Relaxed point defects in Cu2HgSnTeS3 (Cm)

Each is one defect in a periodic cell, named by the atoms that it adds and removes. Nearby atoms may have rearranged, and its site needn't be the most stable one. Unless it was free, the lattice is the bulk crystal's, which may come from another functional.

Ge in place of one Cu atom (Cu11GeHg6S18Sn6Te6, charge +3), loosely relaxed in r2SCAN:
48
Lattice="-3.9764 -8.1271 5.6616 3.9764 -8.1271 -5.6616 8.2226 -4.0635 5.6567" pbc="T T T"
Hg 6.109 -8.521 -2.838
S 4.087 -12.181 -1.352
Te 3.988 -8.089 -1.215
Cu 4.015 -14.021 0.017
Cu 4.117 -10.357 0.017
Cu 8.228 -9.951 -0.027
Cu 4.103 -5.851 0.04
Cu 0.047 -9.82 0.09
S 6.052 -14.326 1.108
S 10.122 -14.208 1.113
S 2.061 -10.225 1.099
S 10.221 -10.241 1.148
S 6.18 -10.056 1.081
S 6.133 -6.205 1.074
S 2.037 -6.023 1.095
S 2.029 -2.205 1.089
S 1.96 -14.187 1.168
Sn 5.936 -16.292 2.571
Hg 6.187 -12.146 2.601
Sn 6.012 -8.132 2.624
Hg -1.75 -4.152 2.585
Sn 10.122 -12.323 2.674
Sn 1.92 -12.098 2.664
Hg 2.133 -8.093 2.654
Sn 1.952 -4.135 2.662
Hg -1.906 -11.919 2.771
S 8.227 -12.203 4.213
S 4.16 -8.127 4.232
S 4.193 -16.251 4.282
Te 8.168 -16.134 4.294
S 0.108 -12.189 4.295
Te 4.069 -12.204 4.337
Te 0.001 -8.125 4.389
Te 8.12 -8.123 4.373
Te 4.06 -4.093 4.414
Ge 8.222 -18.405 5.605
Cu 4.166 -14.422 5.621
Cu 0.106 -10.355 5.649
Cu 8.239 -10.395 5.616
Cu 4.187 -9.942 5.58
Cu 4.112 -6.355 5.657
Cu 8.193 -5.895 5.695
S 6.179 -14.078 6.732
S 6.178 -10.234 6.696
S 2.163 -10.077 6.708
Hg 1.948 -12.202 8.114
Sn 6.157 -12.129 8.263
S 4.21 -12.172 9.994

Ge in place of one Cu atom (Cu11GeHg6S18Sn6Te6, charge +1), loosely relaxed in r2SCAN:
48
Lattice="-3.9764 -8.1271 5.6616 3.9764 -8.1271 -5.6616 8.2226 -4.0635 5.6567" pbc="T T T"
S 4.136 -12.108 -1.394
Te 3.972 -8.044 -1.361
Cu 4.027 -10.257 -0.054
Cu 7.976 -9.924 -0.095
Cu 4.385 -13.863 0.028
Cu 4.063 -5.817 -0.031
Cu 0.033 -1.855 -0.023
Cu 0.033 -10.013 0.052
Ge -0.006 -14.8 0.206
S 6.083 -6.254 1.011
S 10.216 -14.197 1.133
S 2.042 -10.156 1.123
S 6.02 -10.091 1.101
S 2.029 -5.961 1.072
S 2.059 -2.062 1.061
S 6.287 -14.344 1.166
S 2.425 -13.948 1.216
S 9.849 -10.247 1.17
Hg 2.139 -16.179 2.583
Sn 10.02 -12.258 2.647
Hg 6.166 -12.178 2.646
Sn 6 -8.141 2.601
Sn 1.956 -4.012 2.587
Sn 6.011 -16.304 2.652
Sn 2.053 -12.045 2.704
Hg 2.117 -8.034 2.656
Hg -1.871 -4.154 2.711
S 4.15 -16.235 4.239
S 0.137 -12.129 4.248
S 4.168 -8.11 4.228
S 8.208 -12.285 4.288
Te 4.058 -4.075 4.332
Te 8.111 -8.187 4.361
Te -0.031 -8.014 4.389
Te 8.142 -16.417 4.466
Te 4.126 -12.14 4.475
Cu 4.178 -14.446 5.622
Cu 8.226 -10.429 5.618
Cu 0.112 -10.279 5.59
Cu 4.275 -6.319 5.615
Cu 4.213 -9.868 5.666
S 6.195 -14.181 6.745
S 2.154 -10.035 6.716
S 6.213 -10.233 6.767
Hg 1.995 -12.218 8.058
Sn 6.14 -12.216 8.227
Hg 6.306 -16.2 8.379
S 4.136 -12.405 9.646

Ge in place of one Cu atom (Cu11GeHg6S18Sn6Te6, charge +3), loosely relaxed in HSE06:
48
Lattice="-3.9764 -8.1271 5.6616 3.9764 -8.1271 -5.6616 8.2226 -4.0635 5.6567" pbc="T T T"
Hg 6.1 -8.558 -2.814
S 4.088 -12.189 -1.41
Te 3.979 -8.091 -1.223
Cu 4.017 -14.039 -0.024
Cu 4.126 -10.363 0.011
Cu 8.218 -9.941 -0.042
Cu 0.021 -6.349 -0.023
Cu 4.08 -5.838 0.031
Cu 0.027 -9.796 0.083
S 6.062 -14.339 1.143
S 10.133 -14.184 1.141
S 2.052 -10.237 1.116
S 6.18 -10.047 1.115
S 6.128 -6.216 1.106
S 2.035 -6.025 1.138
S 2.033 -2.234 1.136
S 1.923 -14.171 1.174
S 10.266 -10.246 1.168
Sn 5.953 -16.294 2.565
Sn 1.923 -12.097 2.647
Hg 6.168 -12.139 2.598
Hg 2.124 -8.104 2.649
Sn 6.026 -8.132 2.626
Hg -1.76 -4.124 2.576
Sn 10.155 -12.314 2.676
Sn 1.971 -4.149 2.678
Hg -1.943 -11.848 2.801
S 8.237 -12.193 4.141
S 4.203 -16.252 4.22
S 0.101 -12.194 4.22
S 4.167 -8.137 4.175
Te 8.162 -16.144 4.309
Te 4.048 -12.228 4.308
Te 0.003 -8.16 4.392
Te 8.102 -8.129 4.377
Te 4.064 -4.097 4.42
Ge 8.224 -18.383 5.598
Cu 4.168 -14.432 5.626
Cu 4.18 -9.962 5.553
Cu 4.122 -6.368 5.649
Cu 0.114 -10.403 5.676
Cu 8.196 -5.885 5.679
S 6.174 -10.231 6.747
S 2.172 -10.081 6.748
S 6.166 -14.029 6.78
Hg 1.925 -12.213 8.11
Sn 6.188 -12.098 8.288
S 4.235 -12.124 9.957

Ge in place of one Cu atom (Cu11GeHg6S18Sn6Te6, charge +1), loosely relaxed in HSE06:
48
Lattice="-3.9764 -8.1271 5.6616 3.9764 -8.1271 -5.6616 8.2226 -4.0635 5.6567" pbc="T T T"
S 4.139 -12.122 -1.446
Te 3.969 -8.048 -1.369
Cu 7.991 -9.931 -0.113
Cu 4.34 -13.885 0.01
Cu 4.047 -10.278 -0.046
Cu 0.043 -10.017 0.04
Cu 4.049 -5.827 -0.048
Ge -0.001 -14.803 0.182
S 6.041 -10.077 1.13
S 6.089 -6.263 1.051
S 2.026 -5.939 1.103
S 2.052 -2.066 1.11
S 6.264 -14.348 1.215
S 10.205 -14.181 1.178
S 2.369 -13.935 1.234
S 9.908 -10.259 1.193
S 2.066 -10.16 1.168
Hg 2.136 -16.165 2.584
Hg 6.157 -12.162 2.645
Sn 6.013 -8.137 2.606
Sn 1.972 -4.004 2.596
Sn 6.03 -16.303 2.66
Sn 10.045 -12.247 2.655
Sn 2.071 -12.04 2.706
Hg 2.1 -8.016 2.651
Hg -1.876 -4.139 2.703
S 4.162 -16.235 4.187
S 8.215 -12.297 4.23
S 0.144 -12.142 4.187
S 4.166 -8.094 4.174
Te 4.047 -4.078 4.322
Te 8.099 -8.185 4.356
Te -0.039 -8.032 4.375
Te 8.139 -16.422 4.454
Te 4.118 -12.152 4.465
Cu 4.191 -14.461 5.643
Cu 8.233 -10.45 5.624
Cu 0.103 -10.309 5.597
Cu 4.194 -9.865 5.636
Cu 4.266 -6.331 5.642
Cu 8.233 -5.917 5.624
S 2.141 -10.024 6.741
S 6.214 -14.158 6.773
S 6.209 -10.239 6.792
Hg 2.002 -12.215 8.061
Sn 6.148 -12.205 8.231
Hg 6.287 -16.176 8.381
S 4.142 -12.39 9.61
